Relaxed structures from a DFT study of these cases:
- (cyclopentadienyl)tris(dimethylamido)hafnium adsorbed on a full inhibitor layer of iodoethane (bound by EtI → C2H5* + I*; 1.7 per nm²) on amorphous HfO2 with 6.7 OH per nm²
- the reaction O-H* + HfCp(NMe2)3 → O-Hf(C5H5)(NMe2)2* + HNMe2 (HfCp(NMe2)3 = (cyclopentadienyl)tris(dimethylamido)hafnium) at a full inhibitor layer of iodoethane (bound by EtI → C2H5* + I*; 1.7 per nm²) on amorphous HfO2 with 6.7 OH per nm²
- the reaction [I]* + HfCp(NMe2)3 → NMe2* + [I]Hf(C5H5)(NMe2)2 (HfCp(NMe2)3 = (cyclopentadienyl)tris(dimethylamido)hafnium) at a full inhibitor layer of iodoethane (bound by EtI → C2H5* + I*; 1.7 per nm²) on amorphous HfO2 with 6.7 OH per nm²
- (cyclopentadienyl)tris(dimethylamido)hafnium adsorbed on a full inhibitor layer of iodoethane (bound by EtI → C2H5* + I*; 1.7 per nm²), less one molecule per cell, on amorphous HfO2 with 6.7 OH per nm²
- the reaction O-H* + HfCp(NMe2)3 → O-Hf(C5H5)(NMe2)2* + HNMe2 (HfCp(NMe2)3 = (cyclopentadienyl)tris(dimethylamido)hafnium) at a full inhibitor layer of iodoethane (bound by EtI → C2H5* + I*; 1.7 per nm²), less one molecule per cell, on amorphous HfO2 with 6.7 OH per nm²
- the reaction [I]* + HfCp(NMe2)3 → NMe2* + [I]Hf(C5H5)(NMe2)2 (HfCp(NMe2)3 = (cyclopentadienyl)tris(dimethylamido)hafnium) at a full inhibitor layer of iodoethane (bound by EtI → C2H5* + I*; 1.7 per nm²), less one molecule per cell, on amorphous HfO2 with 6.7 OH per nm²

They can include metastable forms and reference structures, such as a clean host or a free molecule. Learned potentials proposed many of the starting structures, and made any amorphous part.

A slab (C13H42Hf29IN3O63), relaxed in r2SCAN+rVV10 with the first 49 atoms held:
151
Lattice="11.0452 0 0 -0.3012 10.8186 0 0 0 32.5" pbc="T T F"
H 3.936 6.808 6
O 4.147 7.473 6.655
H 0.503 1.544 7.021
H 2.618 3.776 7.005
O 1.034 0.885 7.479
O 1.971 3.436 7.627
H 6.892 8.544 7.691
O 1.544 9.102 7.869
O 9.528 8.735 8.066
Hf 3.057 7.979 8.209
H 4.377 10.627 8.22
O 2.018 6.307 8.3
O 4.565 9.685 8.312
O 6.901 8.257 8.61
Hf -0.088 9.996 8.559
O 10.165 4.413 8.75
Hf 2.333 1.742 8.914
O 4.261 1.958 8.916
Hf 1.026 4.792 8.981
H 6.879 6.044 8.958
O 9.872 0.572 9.287
O 6.962 5.309 9.578
O 7.571 2.533 9.751
Hf 8.725 8.243 9.782
O 1.72 0.124 9.932
Hf 5.617 9.168 10.042
O 1.548 3.061 10.13
Hf 8.717 4.309 10.109
O 3.958 7.954 10.117
Hf 5.618 2.347 10.356
O 9.403 6.454 10.389
O 10.53 9.066 10.431
O 5.564 0.263 10.567
Hf 8.797 1.012 10.78
O 7.66 9.826 10.836
O 0.983 5.385 10.872
O 5.046 4.194 10.951
O 6.887 7.56 10.973
O 9.74 2.813 11.216
Hf 6.206 5.764 11.69
O 1.466 8.172 11.661
Hf 0.733 10.249 11.7
Hf -0.152 6.857 11.828
Hf 0.517 3.438 11.92
O 7.726 4.499 11.956
O 4.279 2.079 12.061
O 6.846 1.814 12.203
Hf 3.387 7.977 12.179
O 5.192 9.052 12.168
O 9.959 0.203 12.263
O 1.008 1.5 12.358
O 4.18 6.136 12.362
Hf 5.188 0.32 12.645
O 10.276 5.049 12.58
O 2.768 10.189 12.557
Hf 4.034 3.943 12.785
O 9.399 8.11 12.811
Hf 7.373 8.673 12.764
O 2.07 4.126 13.202
O 6.772 6.871 13.476
O 6.71 10.457 13.488
Hf 7.426 3.171 13.603
O 5.776 4.364 13.613
O 0.406 9.922 13.72
O 0.422 6.863 13.949
Hf 10.742 1.079 13.995
O -0.054 3.148 14.156
O 2.897 8.085 14.213
O 8.812 1.773 14.334
O 4.425 0.086 14.532
O 3.832 2.838 14.641
Hf 10.253 5.145 14.561
Hf 2.218 10.068 14.689
Hf 10.126 8.623 14.757
O 6.42 1.883 14.94
O 8.289 4.696 14.855
O 7.871 8.735 14.914
O 1.521 1.237 15.095
Hf 1.889 3.33 15.105
H 5.646 5.046 15.119
Hf 7.818 0.187 15.165
Hf 7.491 6.655 15.407
O 9.549 10.537 15.375
Hf 1.886 6.862 15.513
O 9.509 6.827 15.574
O 3.218 5.297 15.697
O 0.767 4.963 15.776
Hf 4.675 1.535 15.922
O 0.909 8.673 15.873
O 5.851 5.479 16
O 6.386 0.156 16.715
O 3.013 10.737 16.689
O 3.431 7.984 16.813
H 6.438 3.254 16.853
O 3.006 2.905 17.014
H 3.258 8.924 17.017
O 5.534 3.083 17.141
H 2.585 0.138 17.28
Hf 4.327 4.796 17.294
O 7.248 7.298 17.329
H 5.898 10.197 17.254
H 3.893 7.595 17.589
H 10.066 7.887 17.648
H 7.981 9.214 17.6
H 2.541 2.65 17.817
H 5.87 6.834 18.044
C 7.954 8.243 18.12
O 5.001 6.438 18.369
C 9.37 7.832 18.482
H 4.228 9.833 18.511
I 1.636 5.873 18.601
H 9.386 6.808 18.855
H 7.388 8.385 19.047
H 5.571 8.907 19.232
H 1.996 9.44 19.204
H 6.48 4.532 19.261
H 9.748 8.488 19.271
H 3.909 2.162 19.413
C 4.61 9.376 19.437
N 4.399 4.22 19.52
H 6.038 2.859 19.58
H 2.54 3.257 19.781
C 5.798 3.898 19.833
C 3.605 3.076 19.952
N 3.672 8.428 20.001
H 4.797 10.223 20.123
H 7.608 5.768 20.175
C 2.409 9.105 20.173
Hf 4.29 6.475 20.48
H 1.656 8.462 20.617
H 2.513 10.005 20.805
H 6.029 4.037 20.9
H 3.732 2.848 21.017
C 7.47 6.442 21.017
N 6.207 7.153 20.957
H 8.306 7.152 20.994
H 7.079 9.011 21.441
H 2.057 4.36 21.573
H 1.327 6.891 21.782
C 6.318 8.313 21.826
H 7.583 5.857 21.947
H 5.376 8.853 21.897
C 2.655 5.144 22.004
C 2.271 6.49 22.112
H 4.521 4.103 22.648
C 3.946 5.013 22.564
C 3.316 7.199 22.749
H 6.632 8.042 22.847
C 4.344 6.281 23.039
H 3.324 8.257 22.963
H 5.282 6.505 23.52

A slab (C4H25Hf28NO63), relaxed in r2SCAN+rVV10 with the first 49 atoms held:
121
Lattice="11.0452 0 0 -0.3012 10.8186 0 0 0 32.5" pbc="T T F"
H 3.936 6.808 6
O 4.147 7.473 6.655
H 0.503 1.544 7.021
H 2.618 3.776 7.005
O 1.034 0.885 7.479
O 1.971 3.436 7.627
H 6.892 8.544 7.691
O 1.544 9.102 7.869
O 9.528 8.735 8.066
Hf 3.057 7.979 8.209
H 4.377 10.627 8.22
O 2.018 6.307 8.3
O 4.565 9.685 8.312
O 6.901 8.257 8.61
Hf -0.088 9.996 8.559
O 10.165 4.413 8.75
Hf 2.333 1.742 8.914
O 4.261 1.958 8.916
Hf 1.026 4.792 8.981
H 6.879 6.044 8.958
O 9.872 0.572 9.287
O 6.962 5.309 9.578
O 7.571 2.533 9.751
Hf 8.725 8.243 9.782
O 1.72 0.124 9.932
Hf 5.617 9.168 10.042
O 1.548 3.061 10.13
Hf 8.717 4.309 10.109
O 3.958 7.954 10.117
Hf 5.618 2.347 10.356
O 9.403 6.454 10.389
O 10.53 9.066 10.431
O 5.564 0.263 10.567
Hf 8.797 1.012 10.78
O 7.66 9.826 10.836
O 0.983 5.385 10.872
O 5.046 4.194 10.951
O 6.887 7.56 10.973
O 9.74 2.813 11.216
Hf 6.206 5.764 11.69
O 1.466 8.172 11.661
Hf 0.733 10.249 11.7
Hf -0.152 6.857 11.828
Hf 0.517 3.438 11.92
O 7.726 4.499 11.956
O 4.279 2.079 12.061
O 6.846 1.814 12.203
Hf 3.387 7.977 12.179
O 5.192 9.052 12.168
O 9.965 0.183 12.265
O 4.173 6.147 12.344
O 0.997 1.494 12.365
O 10.288 5.045 12.613
O 2.784 10.198 12.578
Hf 5.131 0.314 12.658
Hf 4.018 3.955 12.785
O 9.408 8.11 12.826
Hf 7.374 8.7 12.756
O 2.044 4.083 13.147
O 6.783 6.88 13.448
O 6.688 10.467 13.505
Hf 7.428 3.164 13.592
O 5.789 4.387 13.583
O 0.436 9.905 13.741
O 0.422 6.848 13.928
Hf 10.758 1.068 14
O -0.046 3.144 14.233
O 8.825 1.771 14.302
O 3.015 8.109 14.258
O 3.861 2.745 14.51
O 4.457 0.115 14.578
Hf 10.295 5.125 14.601
O 8.313 4.722 14.841
Hf 10.14 8.625 14.763
Hf 2.258 10.112 14.766
H 5.64 5.112 14.939
O 7.877 8.718 14.905
O 6.469 1.964 15.025
O 1.546 1.196 15.083
Hf 1.947 3.304 15.103
Hf 7.803 0.227 15.163
O 3.241 5.191 15.227
Hf 7.503 6.638 15.33
Hf 1.923 6.831 15.374
O 9.543 10.529 15.384
O 9.529 6.836 15.621
O 0.817 5 15.874
O 5.782 5.545 15.85
O 0.98 8.618 15.885
Hf 4.662 1.641 15.969
O 3.362 0.024 16.731
O 6.41 0.167 16.74
O 3.072 3.036 16.852
Hf 4.145 4.853 16.978
H 6.429 3.358 17.053
H 5.823 10.148 17.12
O 2.996 6.679 17.227
H 2.644 0.3 17.309
O 5.509 3.195 17.288
O 7.145 7.234 17.302
H 8.422 8.838 17.486
H 3.089 7.326 17.928
H 6.181 6.557 17.971
C 7.93 8.086 18.116
H 9.642 6.792 18.204
O 5.405 5.98 18.472
H 1.254 5.153 18.636
H 2.841 3.437 18.76
H 7.265 8.628 18.802
C 8.973 7.307 18.896
H 5.874 5.395 19.073
N 3.119 4.338 19.15
C 1.901 5.072 19.509
H 8.497 6.566 19.544
H 9.566 7.978 19.522
H 2.167 6.077 19.84
H 4.837 3.512 20.018
C 3.977 4.114 20.314
H 1.362 4.573 20.323
H 4.322 5.074 20.701
H 3.443 3.595 21.118
